Relaxed structures: Pm-3n Mo3Si(100) on P63/mmc V2AlC(0001)

3 cells of Mo3Si(100) on 10 of V2AlC(0001), with [010] along [1-100]; the film is strained by +2.1% and −1.7% in the plane and +0.1% along its normal. The learned potential PET-MAD placed the film on the substrate, for up to three pairs of terminations. DFT then relaxed up to 6 Å on each side of the interface, with the rest of the substrate held and the rest of the film rigid, and the same atoms of each slab alone.

The interface (20 Al, 20 C, 45 Mo, 15 Si and 40 V atoms), relaxed in r2SCAN+rVV10:
140
Lattice="0 4.9878 0 -14.3986 0 0 0 0 38.4" pbc="T T F"
Al -14.397 1.667 7.275
Al -11.517 1.667 7.275
Al -8.638 1.667 7.275
Al -5.758 1.667 7.275
Al -2.878 1.667 7.275
Al -12.957 4.161 7.275
Al -10.078 4.161 7.275
Al -7.198 4.161 7.275
Al -4.318 4.161 7.275
Al -1.438 4.161 7.275
V -12.958 0.833 9.479
V -10.078 0.833 9.479
V -7.199 0.833 9.479
V -4.319 0.833 9.479
V -1.439 0.833 9.479
V -11.518 3.327 9.479
V -8.639 3.327 9.479
V -5.759 3.327 9.479
V -2.879 3.327 9.479
V 0.001 3.327 9.479
C -11.519 0.004 10.603
C -8.639 0.004 10.603
C -5.759 0.004 10.603
C -2.88 0.004 10.603
C 0 0.004 10.603
C -12.959 2.497 10.603
C -10.079 2.497 10.603
C -7.199 2.497 10.603
C -4.319 2.497 10.603
C -1.44 2.497 10.603
V -11.519 1.665 11.735
V -8.639 1.665 11.735
V -5.759 1.665 11.735
V -2.879 1.665 11.735
V 0 1.665 11.735
V -12.958 4.159 11.735
V -10.079 4.159 11.735
V -7.199 4.159 11.735
V -4.319 4.159 11.735
V -1.44 4.159 11.735
Al -12.959 0.831 13.883
Al -10.079 0.831 13.883
Al -7.199 0.831 13.883
Al -4.32 0.831 13.883
Al -1.44 0.831 13.883
Al -11.519 3.325 13.883
Al -8.639 3.325 13.883
Al -5.76 3.325 13.883
Al -2.88 3.325 13.883
Al 0 3.325 13.883
V -11.517 1.671 16.032
V -8.633 1.678 16.024
V -5.766 1.671 16.018
V 0 1.653 16.034
V -12.95 4.16 16.034
V -10.075 4.161 16.019
V -7.205 4.162 16.018
V -4.316 4.158 16.037
V -2.876 1.653 16.053
V -1.449 4.159 16.064
C -14.383 0 17.146
C -8.631 0.009 17.142
C -5.783 0.008 17.132
C -4.319 2.499 17.144
C -11.504 0.01 17.153
C -2.891 0.002 17.19
C -12.945 2.478 17.157
C -10.072 2.528 17.154
C -7.204 2.492 17.151
C -1.451 2.481 17.173
V -10.058 0.849 18.224
V -14.394 3.307 18.234
V -12.929 0.8 18.311
V -7.21 0.816 18.299
V -4.367 0.826 18.261
V -1.42 0.816 18.34
V -11.518 3.331 18.311
V -8.618 3.333 18.311
V -5.763 3.319 18.265
V -2.897 3.324 18.311
Si -9.902 4.374 20.325
Si -5.03 4.531 20.354
Si -0.259 4.664 20.361
Mo -11.07 1.91 20.452
Mo -8.68 1.872 20.471
Mo -6.249 1.992 20.459
Mo -13.491 2.12 20.462
Mo -3.855 2.071 20.472
Mo -1.455 2.19 20.531
Mo -7.467 4.41 21.162
Mo -12.268 4.508 21.291
Mo -2.654 4.643 21.257
Mo -9.857 0.725 22.753
Mo -5.073 0.776 22.756
Mo -0.261 0.82 22.775
Si -12.259 2.029 22.778
Si -7.464 2.002 22.782
Si -2.676 2.065 22.804
Mo -9.857 3.235 22.757
Mo -5.071 3.288 22.758
Mo -0.267 3.326 22.771
Mo -7.461 4.503 23.848
Mo -12.261 4.523 23.869
Mo -2.666 4.547 23.866
Mo -13.462 2.031 25.154
Mo -11.064 2.029 25.153
Mo -8.663 2.031 25.154
Mo -6.265 2.029 25.153
Mo -3.863 2.031 25.154
Mo -1.465 2.029 25.153
Si -9.862 4.524 25.154
Si -5.062 4.524 25.154
Si -0.263 4.524 25.154
Mo -12.262 4.524 26.349
Mo -7.462 4.524 26.349
Mo -2.663 4.524 26.349
Mo -9.862 0.778 27.585
Mo -5.062 0.778 27.585
Mo -0.263 0.778 27.585
Si -12.261 2.032 27.587
Si -7.462 2.032 27.587
Si -2.662 2.032 27.587
Mo -9.861 3.282 27.588
Mo -5.062 3.282 27.588
Mo -0.262 3.282 27.588
Mo -12.26 4.525 28.82
Mo -7.46 4.525 28.82
Mo -2.661 4.525 28.82
Mo -13.461 2.036 29.962
Mo -11.062 2.037 29.959
Mo -8.661 2.036 29.962
Mo -6.262 2.037 29.959
Mo -3.862 2.036 29.962
Mo -1.463 2.037 29.959
Si -9.862 4.532 30.126
Si -5.062 4.532 30.126
Si -0.263 4.532 30.126
Mo -12.259 4.51 31.132
Mo -7.459 4.51 31.132
Mo -2.66 4.51 31.132

The strained slab of Pm-3n Mo3Si(100) alone (45 Mo and 15 Si atoms), relaxed in r2SCAN+rVV10:
60
Lattice="0 4.9878 0 -14.3986 0 0 0 0 24" pbc="T T F"
Si -9.858 4.55 6.593
Si -5.059 4.55 6.593
Si -0.259 4.55 6.593
Mo -13.487 2.055 6.717
Mo -11.029 2.057 6.72
Mo -8.688 2.055 6.717
Mo -6.229 2.058 6.72
Mo -3.888 2.054 6.717
Mo -1.43 2.058 6.72
Mo -12.258 4.55 7.507
Mo -7.459 4.55 7.507
Mo -2.659 4.55 7.507
Mo -9.858 0.802 9
Mo -5.059 0.802 9
Mo -0.259 0.802 9
Si -12.258 2.056 8.99
Si -7.459 2.057 8.99
Si -2.659 2.056 8.99
Mo -9.858 3.311 9
Mo -5.058 3.311 9
Mo -0.259 3.311 9
Mo -12.258 4.55 10.095
Mo -7.458 4.55 10.095
Mo -2.659 4.55 10.095
Mo -13.458 2.057 11.39
Mo -11.06 2.055 11.39
Mo -8.658 2.057 11.39
Mo -6.26 2.055 11.39
Mo -3.859 2.057 11.39
Mo -1.46 2.055 11.39
Si -9.857 4.551 11.391
Si -5.058 4.551 11.391
Si -0.258 4.551 11.391
Mo -12.257 4.55 12.585
Mo -7.458 4.55 12.585
Mo -2.658 4.55 12.585
Mo -9.857 0.804 13.821
Mo -5.058 0.804 13.821
Mo -0.258 0.804 13.821
Si -12.257 2.059 13.823
Si -7.457 2.059 13.823
Si -2.658 2.059 13.823
Mo -9.857 3.308 13.825
Mo -5.057 3.308 13.825
Mo -0.258 3.308 13.825
Mo -12.255 4.551 15.057
Mo -7.455 4.551 15.057
Mo -2.656 4.551 15.057
Mo -13.456 2.062 16.198
Mo -11.057 2.064 16.195
Mo -8.657 2.062 16.198
Mo -6.258 2.064 16.195
Mo -3.857 2.062 16.198
Mo -1.458 2.064 16.195
Si -9.857 4.559 16.363
Si -5.057 4.559 16.363
Si -0.258 4.559 16.363
Mo -12.254 4.536 17.368
Mo -7.455 4.536 17.368
Mo -2.655 4.536 17.368

The interface (20 Al, 20 C, 45 Mo, 15 Si and 40 V atoms), relaxed in r2SCAN+rVV10:
140
Lattice="0 4.9878 0 -14.3986 0 0 0 0 38.4" pbc="T T F"
Al -14.397 1.667 7.494
Al -11.517 1.667 7.494
Al -8.638 1.667 7.494
Al -5.758 1.667 7.494
Al -2.878 1.667 7.494
Al -12.957 4.161 7.494
Al -10.078 4.161 7.494
Al -7.198 4.161 7.494
Al -4.318 4.161 7.494
Al -1.438 4.161 7.494
V -12.958 0.833 9.698
V -10.078 0.833 9.698
V -7.199 0.833 9.698
V -4.319 0.833 9.698
V -1.439 0.833 9.698
V -11.518 3.327 9.698
V -8.639 3.327 9.698
V -5.759 3.327 9.698
V -2.879 3.327 9.698
V 0.001 3.327 9.698
C -11.519 0.004 10.821
C -8.639 0.004 10.821
C -5.759 0.004 10.821
C -2.88 0.004 10.821
C 0 0.004 10.821
C -12.959 2.497 10.821
C -10.079 2.497 10.821
C -7.199 2.497 10.821
C -4.319 2.497 10.821
C -1.44 2.497 10.821
V -11.519 1.665 11.954
V -8.639 1.665 11.954
V -5.759 1.665 11.954
V -2.879 1.665 11.954
V 0 1.665 11.954
V -12.958 4.159 11.954
V -10.079 4.159 11.954
V -7.199 4.159 11.954
V -4.319 4.159 11.954
V -1.44 4.159 11.954
Al -12.959 0.831 14.102
Al -10.079 0.831 14.102
Al -7.199 0.831 14.102
Al -4.32 0.831 14.102
Al -1.44 0.831 14.102
Al -11.519 3.325 14.102
Al -8.639 3.325 14.102
Al -5.76 3.325 14.102
Al -2.88 3.325 14.102
Al 0 3.325 14.102
V -11.464 1.711 16.25
V -5.815 1.711 16.249
V -2.826 1.681 16.186
V -0.055 1.681 16.186
V -12.978 4.132 16.174
V -4.302 4.132 16.173
V -1.44 4.098 16.218
V -10.01 4.167 16.425
V -7.27 4.167 16.425
V -8.64 1.642 16.496
C -13.011 2.543 17.289
C -4.268 2.543 17.289
C -11.56 4.939 17.289
C -5.72 4.939 17.289
C -2.807 4.931 17.27
C -0.074 4.931 17.27
C -1.44 2.467 17.41
C -10.129 2.54 17.579
C -7.15 2.539 17.578
C -8.64 0.053 17.823
V -13.04 0.828 18.147
V -4.24 0.828 18.146
V -1.441 0.791 18.506
V -10.437 0.889 18.63
V -6.843 0.888 18.63
V -2.841 3.308 18.622
V -0.041 3.308 18.622
V -11.722 3.332 18.662
V -5.558 3.332 18.662
V -8.639 3.272 18.79
Mo -8.641 0.679 20.191
Mo -13.379 0.802 20.255
Mo -3.906 0.803 20.254
Mo -1.443 2.05 21.208
Si -13.412 3.294 21.152
Si -3.873 3.294 21.151
Mo -1.443 4.518 21.175
Mo -11.02 2.043 21.286
Mo -6.264 2.043 21.286
Mo -11.009 4.5 21.276
Mo -6.276 4.5 21.276
Si -8.642 3.21 21.359
Mo -13.435 0.784 22.584
Mo -8.643 0.76 22.595
Mo -3.85 0.784 22.584
Si -11.048 0.77 23.721
Si -6.237 0.77 23.721
Si -1.443 0.78 23.686
Mo -12.249 3.27 23.726
Mo -5.036 3.27 23.726
Mo -2.643 3.276 23.698
Mo -0.244 3.276 23.698
Mo -9.851 3.266 23.751
Mo -7.434 3.266 23.751
Mo -13.453 0.777 24.984
Mo -8.643 0.776 24.988
Mo -3.833 0.777 24.984
Mo -11.042 2.024 26.172
Mo -6.243 2.024 26.172
Mo -1.443 2.024 26.172
Si -13.443 3.269 26.172
Si -8.643 3.269 26.172
Si -3.844 3.269 26.172
Mo -11.043 4.515 26.172
Mo -6.244 4.515 26.172
Mo -1.444 4.515 26.172
Mo -13.441 0.774 27.418
Mo -8.642 0.774 27.418
Mo -3.842 0.774 27.418
Mo -12.248 3.269 28.545
Mo -9.838 3.268 28.547
Mo -7.448 3.269 28.545
Mo -5.039 3.268 28.547
Mo -2.649 3.269 28.545
Mo -0.239 3.268 28.547
Si -11.041 0.777 28.561
Si -6.242 0.777 28.561
Si -1.442 0.777 28.561
Mo -13.439 0.774 29.997
Mo -8.639 0.774 29.997
Mo -3.84 0.774 29.997
Mo -11.041 2.072 30.803
Mo -6.241 2.072 30.803
Mo -1.442 2.072 30.803
Mo -11.038 4.463 30.803
Mo -6.238 4.463 30.803
Mo -1.439 4.463 30.803
Si -13.441 3.267 30.917
Si -8.642 3.267 30.917
Si -3.842 3.267 30.917

The strained slab of Pm-3n Mo3Si(100) alone (45 Mo and 15 Si atoms), relaxed in r2SCAN+rVV10:
60
Lattice="0 4.9878 0 -14.3986 0 0 0 0 24" pbc="T T F"
Mo -13.433 0.759 6.672
Mo -8.659 0.759 6.672
Mo -3.842 0.758 6.671
Si -13.451 3.255 7.621
Si -8.65 3.255 7.621
Si -3.852 3.255 7.619
Mo -11.05 2.006 7.795
Mo -6.251 2.006 7.796
Mo -1.452 2.006 7.796
Mo -11.05 4.507 7.795
Mo -6.251 4.507 7.796
Mo -1.452 4.506 7.795
Mo -13.45 0.764 8.975
Mo -8.65 0.764 8.975
Mo -3.85 0.764 8.975
Si -11.05 0.764 10.179
Si -6.25 0.764 10.179
Si -1.451 0.764 10.179
Mo -12.256 3.257 10.159
Mo -9.844 3.257 10.159
Mo -7.456 3.257 10.159
Mo -5.044 3.257 10.159
Mo -2.657 3.257 10.159
Mo -0.245 3.257 10.158
Mo -13.45 0.763 11.436
Mo -8.649 0.763 11.436
Mo -3.851 0.763 11.436
Mo -11.05 2.012 12.61
Mo -6.25 2.012 12.61
Mo -1.45 2.012 12.61
Si -13.45 3.257 12.609
Si -8.651 3.257 12.609
Si -3.851 3.257 12.609
Mo -11.05 4.504 12.61
Mo -6.251 4.504 12.61
Mo -1.451 4.504 12.61
Mo -13.449 0.762 13.855
Mo -8.649 0.762 13.855
Mo -3.85 0.762 13.855
Si -11.049 0.765 14.999
Si -6.249 0.765 14.999
Si -1.45 0.765 14.999
Mo -12.255 3.257 14.983
Mo -9.846 3.256 14.984
Mo -7.455 3.257 14.983
Mo -5.046 3.256 14.984
Mo -2.656 3.257 14.983
Mo -0.247 3.256 14.984
Mo -13.446 0.763 16.435
Mo -8.647 0.763 16.435
Mo -3.847 0.763 16.435
Mo -11.048 2.06 17.241
Mo -6.248 2.06 17.241
Mo -1.449 2.06 17.241
Mo -11.045 4.451 17.241
Mo -6.246 4.451 17.241
Mo -1.446 4.451 17.241
Si -13.448 3.256 17.355
Si -8.649 3.256 17.355
Si -3.849 3.256 17.355
